Relaxed crystal structures

ScGa3N4 (Cm), relaxed in r2SCAN:
{"group": "Cm", "cell": {"a": 11.922, "b": 3.263, "c": 5.664, "beta": 118.33}, "sites": [["Sc", "2a", 0, 0, 0], ["Ga", "2a", 0.2433, 0, 0.9038], ["Ga", "2a", 0.4974, 0, 0.4916], ["Ga", "2a", 0.7493, 0, 0.4161], ["N", "2a", 0.057, 0, 0.7067], ["N", "2a", 0.3067, 0, 0.3015], ["N", "2a", 0.5645, 0, 0.242], ["N", "2a", 0.8014, 0, 0.8011]]}
